Relaxed structures from a DFT study of Si at the coincidence interface of Ir(111) with Ti-terminated TiN(111)

They can include metastable forms and reference structures, such as a clean host or a free molecule. Learned potentials proposed many of the starting structures, and made any amorphous part.

A slab (Ir96N39SiTi52, net moment 6.9 μB), relaxed in r2SCAN with the first 42 atoms held:
188
Lattice="10.8748 0 0 -5.4374 9.4178 0 0 0 33.45" pbc="T T F"
N 9.21 0.513 12.511
N 1.273 1.18 12.511
N 4.221 1.892 12.548
N 7.12 2.71 12.548
N -0.82 3.412 12.482
N 2.065 4.091 12.491
N 4.962 4.812 12.548
N -2.931 5.579 12.491
N -0.003 6.277 12.458
N 2.887 7.002 12.482
N 5.82 7.72 12.511
N -2.076 8.417 12.482
N 0.857 9.162 12.491
Ti 2.953 0.66 13.664
Ti 5.983 1.402 13.664
Ti 8.821 2.228 13.664
Ti 0.802 2.857 13.676
Ti 3.657 3.531 13.664
Ti 6.663 4.481 13.664
Ti -1.256 5.127 13.667
Ti 1.619 5.767 13.667
Ti 4.529 6.525 13.664
Ti -3.367 7.29 13.676
Ti -0.372 7.937 13.667
Ti 2.556 8.684 13.676
Ti 5.435 9.417 13.651
Ir -0.034 1.551 15.805
Ir -1.351 3.859 15.848
Ir -0.003 6.277 15.814
Ir 2.764 6.319 15.848
Ir 4.106 8.614 15.805
Ir -4.081 8.667 15.805
Ir -1.423 8.653 15.848
Ir 8.103 1.493 15.865
Ir 2.675 1.649 15.865
Ir 1.406 3.979 15.853
Ir -2.698 6.206 15.853
Ir 5.525 6.271 15.865
Ir 1.283 8.647 15.853
Ir 5.364 1.596 15.988
Ir 6.804 3.847 15.988
Ir 4.135 3.97 15.988
Si 5.437 3.14 4.62
Ti 2.932 0.731 6.495
Ti 5.843 1.484 6.521
Ti 8.77 2.174 6.494
Ti 0.832 2.9 6.497
Ti 3.798 3.61 6.522
Ti 6.661 4.319 6.523
Ti -1.256 5.075 6.501
Ti 1.663 5.793 6.501
Ti 4.601 6.51 6.494
Ti -3.347 7.243 6.497
Ti -0.418 7.962 6.501
Ti 2.504 8.69 6.496
Ti 5.434 9.415 6.487
N 4.591 0.235 7.609
N 7.535 0.968 7.608
N -0.422 1.691 7.595
N 2.505 2.403 7.608
N 8.37 3.858 7.608
N 0.415 4.585 7.61
N 3.343 5.319 7.608
N 6.262 6.042 7.608
N -1.677 6.761 7.61
N 1.253 7.485 7.61
N 4.178 8.206 7.596
N -3.765 8.933 7.596
N 5.434 3.137 7.713
Ti 9.201 0.484 8.808
Ti 1.253 1.203 8.808
Ti 4.175 1.919 8.844
Ti 7.12 2.656 8.844
Ti -0.841 3.379 8.814
Ti 2.094 4.096 8.811
Ti 5.009 4.838 8.844
Ti -2.94 5.552 8.811
Ti -0.003 6.277 8.811
Ti 2.925 7 8.814
Ti 5.85 7.727 8.808
Ti -2.093 8.451 8.814
Ti 0.837 9.183 8.811
N 2.925 0.713 10.068
N 5.857 1.449 10.081
N 8.788 2.177 10.068
N 0.841 2.891 10.058
N 3.76 3.616 10.081
N 6.686 4.348 10.081
N -1.259 5.069 10.053
N 1.671 5.794 10.053
N 4.589 6.523 10.068
N -3.357 7.239 10.058
N -0.421 7.968 10.053
N 2.507 8.701 10.058
N 5.434 9.416 10.062
Ti 4.614 0.23 11.32
Ti 7.543 0.974 11.313
Ti -0.411 1.694 11.292
Ti 2.507 2.393 11.313
Ti 8.362 3.881 11.32
Ti 0.424 4.585 11.306
Ti 3.326 5.302 11.32
Ti 6.254 6.045 11.313
Ti -1.681 6.753 11.306
Ti 1.249 7.492 11.306
Ti 4.17 8.215 11.293
Ti -3.768 8.921 11.292
Ti 5.434 3.138 11.353
Ir 1.344 0.803 18.115
Ir 9.502 0.763 18.115
Ir 0.006 3.153 18.119
Ir -1.343 5.479 18.135
Ir 1.357 5.517 18.135
Ir -2.714 7.833 18.119
Ir -0.025 7.837 18.136
Ir 2.699 7.848 18.119
Ir 5.457 7.848 18.115
Ir 4.033 0.782 18.155
Ir 6.756 0.759 18.152
Ir 5.434 3.138 18.193
Ir 8.176 3.103 18.156
Ir 2.713 3.184 18.151
Ir 4.094 5.53 18.155
Ir 6.833 5.472 18.151
Ir 8.152 0 20.343
Ir -1.349 2.341 20.345
Ir 1.36 2.354 20.343
Ir 0.008 4.705 20.344
Ir -1.369 7.055 20.344
Ir 1.355 7.072 20.345
Ir 4.08 7.079 20.345
Ir 6.795 7.06 20.343
Ir -2.737 9.412 20.345
Ir 5.435 9.416 20.333
Ir 6.797 2.344 20.364
Ir 4.067 2.356 20.364
Ir -2.708 4.693 20.354
Ir 2.724 4.726 20.354
Ir 5.443 4.714 20.364
Ir -0.021 9.413 20.354
Ir -0.001 1.566 22.577
Ir 2.713 1.566 22.578
Ir 5.435 1.566 22.578
Ir 8.159 1.566 22.578
Ir -1.359 3.921 22.571
Ir 1.357 3.922 22.57
Ir 4.074 3.925 22.578
Ir 6.797 3.923 22.578
Ir -2.721 6.278 22.57
Ir -0.002 6.277 22.564
Ir 2.717 6.28 22.571
Ir 5.435 6.282 22.578
Ir -4.083 8.632 22.577
Ir -1.365 8.63 22.571
Ir 1.358 8.632 22.57
Ir 4.078 8.634 22.577
Ir 1.357 0.782 24.786
Ir 4.075 0.782 24.783
Ir 6.795 0.783 24.783
Ir 9.515 0.783 24.787
Ir 0 3.138 24.782
Ir 2.717 3.139 24.782
Ir 5.436 3.138 24.784
Ir 8.157 3.137 24.783
Ir -1.359 5.491 24.779
Ir 1.357 5.494 24.779
Ir 4.076 5.495 24.783
Ir 6.796 5.493 24.782
Ir -2.721 7.845 24.782
Ir -0.004 7.846 24.779
Ir 2.715 7.848 24.783
Ir 5.435 7.848 24.787
Ir 8.154 0.001 26.956
Ir -1.359 2.353 26.956
Ir 1.361 2.353 26.956
Ir 4.077 2.352 26.954
Ir 6.796 2.353 26.954
Ir 0.001 4.707 26.952
Ir 2.719 4.708 26.953
Ir 5.436 4.707 26.954
Ir 8.156 4.706 26.953
Ir -1.361 7.06 26.952
Ir 1.358 7.063 26.952
Ir 4.076 7.063 26.956
Ir 6.794 7.06 26.956
Ir -2.72 9.415 26.956
Ir -0.002 9.417 26.953
Ir 5.436 9.416 26.958
